Relaxed surfaces of ThAl3 (P63/mmc)

Miller indices refer to the conventional cell with roughly a = 6.5 Å, c = 4.6 Å. A slab's termination, or an adsorbate's site, needn't be the most stable one. Unless it was free, the lattice is the bulk crystal's, which may come from another functional.

A (10-10) slab (18 Al and 6 Th atoms), relaxed in r2SCAN:
24
Lattice="4.5852 0 0 0 6.5391 0 0 0 30.7214" pbc="T T F"
Th 3.439 0 8.088
Al 3.439 3.27 8.056
Al 1.146 1.915 8.881
Al 1.146 4.624 8.881
Al 3.439 1.914 10.502
Al 3.439 4.625 10.502
Al 1.146 3.27 11.288
Th 1.146 0 11.592
Th 3.439 3.27 13.493
Al 3.439 0 13.772
Al 1.146 1.364 14.576
Al 1.146 5.175 14.576
Al 3.439 1.364 16.146
Al 3.439 5.175 16.146
Al 1.146 0 16.949
Th 1.146 3.27 17.228
Th 3.439 0 19.129
Al 3.439 3.27 19.433
Al 1.146 1.914 20.22
Al 1.146 4.625 20.22
Al 3.439 1.915 21.84
Al 3.439 4.624 21.84
Th 1.146 0 22.633
Al 1.146 3.27 22.665

A (0001) slab (18 Al and 6 Th atoms), relaxed in r2SCAN:
24
Lattice="6.5391 0 0 -3.2695 5.663 0 0 0 27.083" pbc="T T F"
Al 1.381 0.797 7.704
Al 5.158 0.797 7.704
Al 3.27 4.069 7.704
Th 0 3.775 7.928
Al 0 1.565 10.058
Th 3.27 1.888 10.07
Al -1.914 4.88 10.058
Al 1.914 4.88 10.058
Al 1.354 0.782 12.375
Al 5.185 0.782 12.375
Th 0 3.775 12.374
Al 3.27 4.1 12.375
Al 0 1.563 14.708
Th 3.27 1.888 14.709
Al -1.916 4.881 14.708
Al 1.916 4.881 14.708
Al 1.356 0.783 17.025
Al 5.184 0.783 17.025
Th 0 3.775 17.013
Al 3.27 4.098 17.025
Th 3.27 1.888 19.155
Al 0 1.594 19.378
Al -1.889 4.866 19.378
Al 1.889 4.866 19.378

A (20-21) slab (30 Al and 10 Th atoms), relaxed in r2SCAN:
40
Lattice="6.5391 0 0 3.2695 10.778 0 0 0 26.1873" pbc="T T F"
Al 6.539 0.335 7.714
Th 3.27 0.026 8.232
Al 5.11 5.302 8.183
Al 7.968 5.302 8.183
Al 1.375 2.56 8.328
Al 5.164 2.56 8.328
Al 6.539 7.632 8.52
Th 3.27 7.911 8.573
Al 6.539 4.04 10.207
Th 3.27 3.884 10.491
Al 5.185 9.206 10.601
Al 7.893 9.206 10.601
Al 5.161 6.437 10.691
Al 7.917 6.437 10.691
Th 6.539 0.965 10.922
Al 3.27 0.79 11.179
Al 6.539 7.937 12.603
Th 3.27 7.767 12.888
Al 1.904 2.334 13.035
Al 4.635 2.334 13.035
Al 5.174 10.296 13.153
Al 7.905 10.296 13.153
Th 6.539 4.863 13.299
Al 3.27 4.693 13.584
Al 3.27 1.062 15.008
Th 6.539 0.886 15.265
Al 1.892 6.193 15.496
Al 4.647 6.193 15.496
Al 1.916 3.423 15.586
Al 4.624 3.423 15.586
Th 6.539 8.746 15.696
Al 3.27 8.589 15.98
Th 6.539 4.718 17.614
Al 3.27 4.998 17.667
Al 4.644 10.07 17.86
Al 8.434 10.07 17.86
Th 3.27 1.825 17.955
Al 4.699 7.328 18.004
Al 8.379 7.328 18.004
Al 6.539 1.517 18.473

A (10-11) slab (18 Al and 6 Th atoms), relaxed in r2SCAN:
24
Lattice="6.5391 0 0 3.2695 7.2865 0 0 0 25.5211" pbc="T T F"
Al 5.16 4.23 7.937
Al 7.919 4.23 7.937
Al 6.539 6.325 8.957
Th 3.27 6.448 9.052
Al 6.539 2.315 9.174
Th 3.27 2.162 9.551
Al 5.168 4.428 10.599
Al 7.91 4.428 10.599
Al 5.199 7.099 11.384
Al 7.879 7.099 11.384
Th 6.539 2.113 12.449
Al 3.27 1.895 12.67
Al 6.539 5.245 12.851
Th 3.27 5.027 13.072
Al 1.93 0.041 14.138
Al 4.61 0.041 14.138
Al 1.899 2.712 14.922
Al 4.64 2.712 14.922
Th 6.539 4.978 15.97
Al 3.27 4.825 16.347
Th 6.539 0.692 16.469
Al 3.27 0.815 16.564
Al 1.89 2.91 17.584
Al 4.649 2.91 17.584

A (30-31) slab (42 Al and 14 Th atoms), relaxed in r2SCAN:
56
Lattice="6.5391 0 0 3.2695 14.8756 0 0 0 26.966" pbc="T T F"
Al 3.27 1.528 8.035
Al 5.148 14.03 8.001
Al 7.93 14.03 8.001
Th 6.539 1.6 8.051
Al 6.539 9.057 8.284
Al 5.176 11.353 8.544
Al 7.902 11.353 8.544
Th 3.27 8.879 8.839
Al 1.894 3.446 9.624
Al 4.645 3.446 9.624
Th 6.539 6.067 9.637
Al 3.27 5.86 9.692
Al 6.539 13.12 10.194
Al 1.894 0.686 10.311
Al 4.645 0.686 10.311
Th 3.27 13.014 10.423
Th 6.539 10.208 11.349
Al 1.921 7.685 11.443
Al 4.618 7.685 11.443
Al 3.27 10.097 11.622
Al 3.27 2.537 11.818
Al 1.911 4.978 11.957
Al 4.628 4.978 11.957
Th 6.539 2.434 12.214
Th 6.539 14.496 13.079
Al 4.637 11.943 13.181
Al 8.441 11.943 13.181
Al 3.27 14.35 13.316
Al 3.27 6.777 13.65
Al 4.637 9.185 13.785
Al 8.441 9.185 13.785
Th 6.539 6.632 13.887
Th 3.27 3.818 14.752
Al 1.358 1.274 15.009
Al 5.181 1.274 15.009
Al 6.539 3.715 15.148
Al 3.27 11.03 15.344
Al 4.618 13.443 15.523
Al 8.46 13.443 15.523
Th 6.539 10.92 15.617
Th 3.27 8.114 16.543
Al 1.376 5.566 16.655
Al 5.163 5.566 16.655
Al 6.539 8.008 16.772
Th 3.27 0.186 17.329
Al 6.539 0.392 17.274
Al 1.375 2.806 17.342
Al 5.164 2.806 17.342
Th 3.27 12.249 18.127
Al 5.176 9.775 18.422
Al 7.902 9.775 18.422
Al 6.539 12.071 18.682
Th 3.27 4.652 18.915
Al 6.539 4.724 18.931
Al 5.148 7.098 18.965
Al 7.93 7.098 18.965
